Relaxed structures from a DFT study of Te on As's site at the Ga core of the 30° Shockley partial in GaAs (F-43m)

They can include metastable forms and reference structures, such as a clean host or a free molecule. Learned potentials proposed many of the starting structures, and made any amorphous part.

The defect in the dipole's cell (As287Ga288Te, charge +1), relaxed in r2SCAN:
576
Lattice="21.4436 -19.6645 0.9696 20.3312 19.6645 -0.8532 0 0 16.0337" pbc="T T T"
As 12.486 9.41 -0.361
Ga 28.729 10.225 -0.286
As 17.193 6.131 -0.184
As 24.152 6.121 -0.152
Ga 19.512 6.938 -0.151
Ga 26.46 6.935 -0.205
As 19.493 9.393 -0.164
As 26.431 9.387 -0.209
Ga 14.817 10.222 -0.234
Ga 21.808 10.213 -0.157
As 14.85 12.682 -0.206
Ga 24.12 13.483 -0.15
As 21.914 2.847 -0.072
Ga 17.258 3.677 -0.118
Ga 24.219 3.667 -0.098
As 21.808 12.666 -0.122
Ga 17.178 13.499 -0.132
As 24.14 15.935 -0.076
Ga 22.025 0.392 0.045
As 17.249 15.952 -0.047
Ga 19.58 16.786 -0.02
As 12.97 -0.458 0.142
Ga 15.215 0.41 0.053
Ga 26.86 -2.859 0.236
Ga 12.99 -2.919 0.288
As 29.29 -6.935 0.401
As 31.639 -3.582 0.394
Ga 10.735 -6.305 0.47
Ga 31.615 -6.062 0.494
As 10.76 -3.896 0.476
As 8.397 -7.006 0.596
Ga 6.104 -2.898 0.72
Ga 33.992 -2.8 0.86
As 6.142 -0.425 0.859
Ga 3.904 0.445 0.966
As 41.224 -0.418 1.099
Ga 38.934 0.419 1.159
As 4.22 2.886 1.204
As 34.159 -0.361 1.278
Ga 6.581 3.689 1.267
As 6.635 6.145 1.369
Ga 34.488 3.749 1.505
As 34.527 6.19 1.536
Ga 8.977 6.932 1.556
Ga 11.313 10.26 1.611
As 11.426 2.809 1.682
As 32.19 2.996 1.675
As 13.684 6.13 1.719
Ga 29.913 6.995 1.671
As 29.899 9.434 1.691
As 9.584 -0.621 1.764
Ga 13.74 3.673 1.796
Ga 27.682 3.675 1.849
As 27.625 6.132 1.788
Ga 16.008 6.947 1.798
As 15.994 9.404 1.78
As 22.966 9.389 1.84
Ga 18.315 10.223 1.814
Ga 25.279 10.205 1.802
As 25.268 12.655 1.833
As 18.432 2.852 1.908
As 25.384 2.853 1.909
Ga 20.744 3.663 1.918
As 20.681 6.119 1.859
Ga 22.994 6.935 1.852
As 18.337 12.677 1.871
Ga 20.657 13.497 1.886
As 23.221 -0.427 2.045
As 30.041 -0.407 1.955
Ga 25.52 0.398 2.008
As 20.71 15.949 1.975
Ga 23.028 16.78 1.957
As 16.277 -0.418 2.113
Ga 11.767 0.395 2.075
Ga 18.576 0.401 2.069
As 18.731 -16.784 2.208
Ga 21.042 -15.955 2.175
As 21.044 -3.689 2.19
Ga 16.411 -2.872 2.217
Ga 23.356 -2.878 2.191
As 21.107 -13.502 2.251
Ga 16.499 -12.669 2.312
Ga 23.426 -12.684 2.261
As 16.504 -10.22 2.335
As 23.448 -10.229 2.29
Ga 18.813 -9.408 2.291
Ga 25.771 -9.415 2.333
As 18.79 -6.955 2.274
As 25.766 -6.959 2.306
Ga 21.102 -6.142 2.257
As 14.118 -3.706 2.307
As 28.05 -3.679 2.284
Ga 30.369 -2.819 2.32
Ga 14.16 -6.16 2.352
Ga 28.089 -6.134 2.378
Ga 9.56 -3.009 2.408
Ga 32.167 0.656 2.377
As 30.44 -10.257 2.482
Ga 11.884 -9.441 2.465
As 11.866 -6.999 2.495
As 32.786 -6.93 2.533
Ga 7.241 -6.198 2.614
As 7.254 -3.755 2.669
Ga 7.497 0.416 2.745
Ga 35.124 -6.14 2.752
As 35.185 -3.685 2.84
Ga 37.538 -2.875 2.93
As 2.834 -0.422 2.975
Ga 0.55 0.424 3.035
As 37.787 -0.427 3.144
Ga 35.504 0.373 3.242
As 7.796 2.829 3.259
As 35.616 2.859 3.46
Ga 10.168 3.587 3.607
As 10.16 6.072 3.594
Ga 33.381 6.989 3.56
As 12.475 9.407 3.643
Ga 31.084 3.847 3.69
As 31.052 6.261 3.679
Ga 12.486 6.932 3.695
Ga 28.752 10.225 3.715
As 14.924 2.85 3.844
As 28.842 2.86 3.841
As 17.183 6.117 3.816
Ga 19.498 6.926 3.846
Ga 26.473 6.945 3.799
As 19.5 9.388 3.804
As 26.449 9.397 3.787
Ga 14.794 10.23 3.753
Ga 21.816 10.229 3.84
As 14.838 12.691 3.801
As 21.924 2.838 3.923
Ga 17.25 3.659 3.892
Ga 24.224 3.663 3.907
As 24.164 6.121 3.851
As 21.824 12.677 3.875
Ga 17.162 13.518 3.86
Ga 24.144 13.495 3.854
As 24.185 15.951 3.928
Ga 22.064 0.387 4.039
Ga 28.912 0.379 3.98
As 17.229 15.964 3.967
Ga 19.561 16.783 3.991
As 19.767 -0.424 4.062
As 26.627 -0.424 4.056
Ga 15.057 0.404 4.087
As 22.185 -16.781 4.173
Ga 17.577 -15.962 4.231
Ga 24.513 -15.951 4.184
As 17.578 -3.694 4.217
As 24.531 -3.695 4.22
Ga 19.88 -2.876 4.185
As 12.733 -0.437 4.198
As 17.64 -13.504 4.299
As 24.584 -13.497 4.269
Ga 19.95 -12.684 4.264
Ga 26.915 -12.684 4.332
As 19.966 -10.228 4.292
Ga 22.281 -9.413 4.29
As 15.33 -6.966 4.341
As 22.265 -6.959 4.271
Ga 17.633 -6.146 4.28
Ga 24.585 -6.148 4.295
Ga 12.944 -2.887 4.3
Ga 26.847 -2.868 4.253
As 13.053 -10.241 4.438
As 26.948 -10.223 4.351
Ga 15.352 -9.414 4.351
As 29.294 -6.932 4.408
As 31.656 -3.58 4.399
Ga 29.28 -9.404 4.46
Ga 10.678 -6.141 4.487
Ga 31.622 -6.061 4.498
As 10.64 -3.662 4.5
As 8.39 -6.992 4.602
Ga 6.175 -2.897 4.721
As 6.418 -0.435 4.817
Ga 34.034 -2.838 4.851
Ga 4.093 0.42 4.937
Ga 32.254 0.651 4.86
As 41.152 -0.42 5.128
Ga 38.864 0.419 5.201
As 4.25 2.875 5.202
As 34.379 -0.428 5.273
Ga 6.597 3.679 5.26
As 6.646 6.14 5.365
Ga 34.51 3.754 5.485
As 34.535 6.194 5.544
As 32.228 2.976 5.638
Ga 8.984 6.932 5.558
Ga 11.319 10.262 5.623
As 11.383 2.785 5.713
As 13.671 6.111 5.733
Ga 29.909 7.005 5.709
As 29.895 9.441 5.714
Ga 18.212 10.288 5.658
Ga 13.719 3.645 5.813
Ga 27.673 3.68 5.828
As 20.7 6.092 5.837
As 27.622 6.136 5.797
Ga 16.002 6.924 5.797
As 15.948 9.389 5.776
As 22.996 9.379 5.819
Ga 25.307 10.202 5.802
As 25.266 12.651 5.847
As 30.242 -0.35 5.948
As 18.437 2.847 5.914
As 25.377 2.851 5.918
Ga 20.757 3.634 5.916
Ga 23.013 6.92 5.863
As 18.334 12.709 5.865
Ga 20.673 13.498 5.879
Ga 23.038 16.787 5.948
Ga 18.594 0.395 6.04
Ga 25.483 0.396 6.047
As 20.718 15.95 5.973
As 16.302 -0.427 6.06
As 23.194 -0.429 6.074
As 18.716 -16.785 6.221
Ga 21.032 -15.954 6.187
As 21.04 -3.691 6.205
Ga 16.412 -2.879 6.21
Ga 23.351 -2.88 6.204
As 21.102 -13.5 6.261
Ga 16.505 -12.667 6.318
Ga 23.421 -12.677 6.271
As 16.505 -10.218 6.348
As 23.45 -10.222 6.298
Ga 18.813 -9.407 6.302
Ga 25.775 -9.407 6.343
As 18.788 -6.955 6.288
As 25.774 -6.949 6.314
Ga 14.165 -6.164 6.346
Ga 21.099 -6.144 6.27
As 14.12 -3.712 6.285
As 28.073 -3.659 6.288
Ga 30.397 -2.782 6.318
Ga 11.627 0.383 6.272
Ga 11.883 -9.444 6.441
As 11.868 -7.004 6.436
Ga 28.101 -6.12 6.384
As 30.446 -10.257 6.49
As 32.783 -6.929 6.545
Ga 7.24 -6.209 6.632
Ga 9.529 -3.007 6.624
As 7.23 -3.77 6.715
Ga 35.117 -6.137 6.77
As 35.171 -3.682 6.877
As 2.872 -0.413 6.913
Ga 7.354 0.439 6.946
Ga 37.519 -2.869 6.956
Ga 0.582 0.424 6.991
As 37.705 -0.413 7.201
As 9.518 -0.614 7.255
Ga 35.408 0.448 7.334
As 7.76 2.857 7.288
As 35.6 2.903 7.481
Ga 10.148 3.605 7.631
As 10.153 6.085 7.605
Ga 33.374 6.994 7.567
Ga 31.087 3.728 7.675
As 31.072 6.18 7.678
Ga 12.484 6.935 7.708
As 12.486 9.409 7.657
Ga 28.735 10.225 7.731
As 28.814 2.884 7.84
As 17.162 6.103 7.834
Ga 26.472 6.935 7.811
As 26.437 9.387 7.808
Ga 14.81 10.235 7.784
As 14.841 12.688 7.811
Ga 28.999 0.439 7.913
As 14.936 2.838 7.852
As 21.916 2.84 7.945
Ga 17.247 3.646 7.899
Ga 24.223 3.655 7.919
As 24.164 6.112 7.865
Ga 19.519 6.712 7.868
Te 19.49 9.396 7.851
Ga 22.025 10.284 7.859
As 21.823 12.707 7.894
Ga 17.164 13.501 7.884
Ga 24.145 13.504 7.866
As 24.147 15.949 7.941
As 26.7 -0.412 8.033
As 17.249 15.952 7.969
Ga 19.582 16.783 7.997
As 19.724 -0.422 8.082
Ga 15.212 0.4 8.07
Ga 22.027 0.386 8.062
As 22.193 -16.782 8.172
Ga 17.578 -15.958 8.247
Ga 24.522 -15.954 8.182
As 17.562 -3.689 8.229
As 24.541 -3.687 8.226
Ga 19.866 -2.874 8.195
As 12.967 -0.463 8.159
As 17.639 -13.501 8.31
As 24.587 -13.5 8.268
Ga 19.949 -12.683 8.275
Ga 26.921 -12.694 8.334
As 19.969 -10.227 8.301
Ga 22.284 -9.41 8.3
As 22.272 -6.956 8.279
Ga 17.621 -6.143 8.29
Ga 24.591 -6.142 8.302
Ga 12.989 -2.923 8.305
Ga 26.859 -2.86 8.253
As 13.031 -10.221 8.447
As 26.949 -10.23 8.357
Ga 15.341 -9.413 8.361
As 15.314 -6.961 8.352
As 29.291 -6.935 8.418
As 31.639 -3.583 8.411
Ga 29.279 -9.408 8.467
Ga 10.736 -6.306 8.487
Ga 31.616 -6.062 8.511
As 10.759 -3.897 8.493
As 8.397 -7.006 8.613
Ga 6.112 -2.891 8.736
Ga 33.993 -2.802 8.877
As 6.144 -0.42 8.876
Ga 3.905 0.446 8.983
As 41.225 -0.421 9.115
Ga 38.934 0.415 9.176
As 4.221 2.887 9.221
As 34.16 -0.362 9.295
Ga 6.582 3.689 9.284
As 6.636 6.146 9.386
Ga 34.489 3.748 9.522
As 34.527 6.189 9.553
Ga 8.979 6.932 9.574
Ga 11.319 10.26 9.635
As 11.426 2.808 9.7
As 32.19 2.995 9.692
As 13.684 6.129 9.739
Ga 29.914 6.995 9.689
As 29.898 9.435 9.712
As 9.584 -0.621 9.781
Ga 13.74 3.669 9.817
As 27.627 6.132 9.808
Ga 16.011 6.934 9.839
As 15.957 9.396 9.814
Ga 25.308 10.207 9.832
As 18.431 2.847 9.929
As 25.385 2.851 9.929
Ga 20.752 3.633 9.948
Ga 27.683 3.675 9.867
As 20.699 6.092 9.91
Ga 23.012 6.922 9.865
As 22.997 9.381 9.891
As 18.33 12.717 9.904
As 25.272 12.657 9.854
Ga 20.67 13.499 9.927
As 30.041 -0.407 9.971
Ga 25.521 0.396 10.026
Ga 18.215 10.291 10.038
As 20.711 15.951 9.994
Ga 23.031 16.781 9.977
As 16.276 -0.421 10.132
As 23.22 -0.426 10.065
Ga 11.768 0.394 10.093
Ga 18.575 0.395 10.088
As 18.73 -16.787 10.225
Ga 21.042 -15.956 10.192
As 21.043 -3.689 10.207
Ga 16.41 -2.874 10.234
Ga 23.356 -2.877 10.209
As 21.107 -13.503 10.268
Ga 16.499 -12.67 10.328
Ga 23.426 -12.684 10.278
As 23.449 -10.229 10.306
Ga 18.812 -9.408 10.308
Ga 25.772 -9.414 10.349
As 18.79 -6.956 10.291
As 25.766 -6.958 10.323
Ga 21.101 -6.142 10.274
As 14.118 -3.707 10.324
As 28.05 -3.679 10.301
Ga 30.369 -2.819 10.337
As 16.504 -10.221 10.352
Ga 14.16 -6.161 10.369
Ga 28.089 -6.134 10.395
Ga 9.562 -3.009 10.425
Ga 32.168 0.656 10.394
As 30.444 -10.256 10.5
Ga 11.883 -9.441 10.484
As 11.865 -6.999 10.513
As 32.787 -6.93 10.552
Ga 7.245 -6.196 10.633
As 7.255 -3.753 10.687
Ga 35.123 -6.14 10.779
Ga 7.498 0.418 10.764
As 35.186 -3.685 10.859
Ga 37.54 -2.881 10.954
As 2.834 -0.421 10.992
Ga 0.55 0.424 11.053
As 37.789 -0.431 11.162
Ga 35.505 0.37 11.26
As 7.797 2.83 11.277
As 35.616 2.858 11.477
Ga 10.169 3.587 11.626
As 10.161 6.072 11.611
Ga 33.382 6.989 11.578
Ga 31.085 3.847 11.707
As 31.052 6.261 11.697
Ga 12.486 6.931 11.719
As 12.476 9.406 11.671
Ga 28.753 10.225 11.739
Ga 26.473 6.945 11.818
As 26.449 9.397 11.825
Ga 14.795 10.229 11.814
As 14.838 12.69 11.826
As 14.924 2.85 11.863
As 28.842 2.86 11.859
Ga 17.25 3.658 11.914
Ga 24.224 3.664 11.927
As 17.183 6.116 11.852
As 24.164 6.121 11.875
Ga 19.497 6.925 11.887
As 19.5 9.387 11.899
Ga 21.816 10.228 11.88
As 21.824 12.677 11.911
Ga 17.161 13.517 11.92
Ga 24.143 13.495 11.877
As 24.185 15.951 11.948
Ga 28.913 0.379 11.997
As 21.924 2.839 11.96
As 17.229 15.963 11.995
Ga 19.561 16.783 12.015
As 19.767 -0.424 12.082
As 26.627 -0.424 12.075
Ga 15.057 0.404 12.105
Ga 22.064 0.388 12.063
As 22.184 -16.781 12.19
Ga 17.578 -15.963 12.247
Ga 24.513 -15.951 12.201
As 17.578 -3.694 12.235
As 24.53 -3.695 12.237
Ga 19.88 -2.876 12.203
As 12.733 -0.437 12.215
As 17.64 -13.505 12.315
As 24.584 -13.497 12.285
Ga 19.95 -12.684 12.28
Ga 26.915 -12.684 12.349
As 19.966 -10.228 12.309
Ga 22.281 -9.413 12.306
As 22.265 -6.959 12.288
Ga 17.633 -6.146 12.297
Ga 24.585 -6.148 12.312
Ga 12.944 -2.887 12.317
Ga 26.847 -2.868 12.27
As 26.948 -10.223 12.368
Ga 15.353 -9.414 12.368
As 15.33 -6.966 12.358
As 29.295 -6.932 12.425
As 31.656 -3.581 12.416
As 13.053 -10.241 12.455
Ga 29.279 -9.404 12.477
Ga 10.678 -6.141 12.505
Ga 31.622 -6.062 12.518
As 10.64 -3.662 12.518
As 8.39 -6.992 12.622
Ga 6.175 -2.898 12.739
As 6.418 -0.435 12.834
Ga 34.034 -2.839 12.871
Ga 32.254 0.651 12.877
Ga 4.092 0.419 12.955
As 41.152 -0.42 13.145
Ga 38.864 0.419 13.219
As 4.249 2.875 13.219
As 34.379 -0.428 13.291
Ga 6.596 3.679 13.278
As 6.645 6.139 13.382
Ga 34.51 3.754 13.501
As 34.536 6.193 13.561
Ga 8.983 6.932 13.575
Ga 11.313 10.262 13.647
As 11.384 2.785 13.731
As 32.228 2.975 13.655
Ga 29.907 7.004 13.727
As 29.898 9.441 13.735
Ga 13.72 3.648 13.833
Ga 27.673 3.681 13.846
As 13.672 6.113 13.752
As 27.62 6.137 13.817
Ga 15.999 6.937 13.837
As 15.99 9.396 13.811
Ga 25.277 10.201 13.833
As 18.438 2.852 13.935
As 25.377 2.853 13.938
Ga 20.748 3.663 13.946
As 20.683 6.119 13.888
Ga 22.996 6.933 13.875
As 22.965 9.387 13.87
Ga 18.313 10.217 13.885
As 25.262 12.649 13.868
As 18.34 12.672 13.899
Ga 20.66 13.496 13.92
As 30.242 -0.35 13.965
As 20.718 15.949 13.992
Ga 23.036 16.786 13.969
As 16.303 -0.424 14.078
As 23.194 -0.429 14.095
Ga 18.594 0.401 14.059
Ga 25.483 0.398 14.065
As 18.716 -16.785 14.238
Ga 21.032 -15.954 14.204
As 21.04 -3.691 14.222
Ga 16.413 -2.877 14.227
Ga 23.351 -2.88 14.222
As 21.102 -13.5 14.278
Ga 16.505 -12.667 14.335
Ga 23.421 -12.677 14.288
As 23.449 -10.222 14.314
Ga 18.814 -9.407 14.319
As 18.788 -6.955 14.305
As 25.774 -6.949 14.331
Ga 21.1 -6.143 14.287
As 14.121 -3.711 14.302
As 28.073 -3.659 14.305
Ga 30.397 -2.782 14.335
Ga 11.626 0.384 14.289
As 16.506 -10.218 14.364
Ga 25.774 -9.407 14.359
Ga 14.165 -6.163 14.363
Ga 28.1 -6.12 14.401
As 30.442 -10.257 14.508
Ga 11.884 -9.444 14.459
As 11.869 -7.003 14.454
As 32.783 -6.929 14.563
Ga 9.527 -3.008 14.642
Ga 7.235 -6.211 14.651
As 7.228 -3.772 14.732
Ga 35.119 -6.138 14.797
As 35.17 -3.682 14.896
As 2.872 -0.414 14.931
Ga 37.518 -2.864 14.979
Ga 0.582 0.425 15.009
Ga 7.353 0.437 14.964
As 37.704 -0.41 15.22
As 9.517 -0.614 15.272
As 7.758 2.855 15.305
Ga 35.407 0.45 15.351
As 35.599 2.905 15.498
Ga 10.147 3.605 15.647
As 10.151 6.084 15.622
Ga 33.374 6.994 15.584
Ga 31.087 3.727 15.692
As 31.072 6.18 15.694
Ga 12.481 6.937 15.724
Ga 29 0.439 15.929
As 14.946 2.85 15.868
As 28.815 2.884 15.856
As 26.7 -0.411 16.05
As 19.724 -0.42 16.099
As 22.193 -16.782 16.189
Ga 24.521 -15.954 16.199
As 17.562 -3.688 16.245
As 24.542 -3.689 16.243
Ga 19.867 -2.872 16.212
Ga 17.578 -15.956 16.263
As 17.639 -13.5 16.327
As 24.587 -13.5 16.285
Ga 19.95 -12.682 16.292
As 19.97 -10.227 16.318
Ga 22.284 -9.41 16.316
As 22.272 -6.956 16.296
Ga 17.621 -6.142 16.307
Ga 24.591 -6.143 16.319
Ga 26.92 -12.694 16.35
As 26.946 -10.231 16.374
Ga 15.342 -9.412 16.377
As 15.315 -6.961 16.369
As 13.034 -10.221 16.464
Ga 29.275 -9.408 16.484
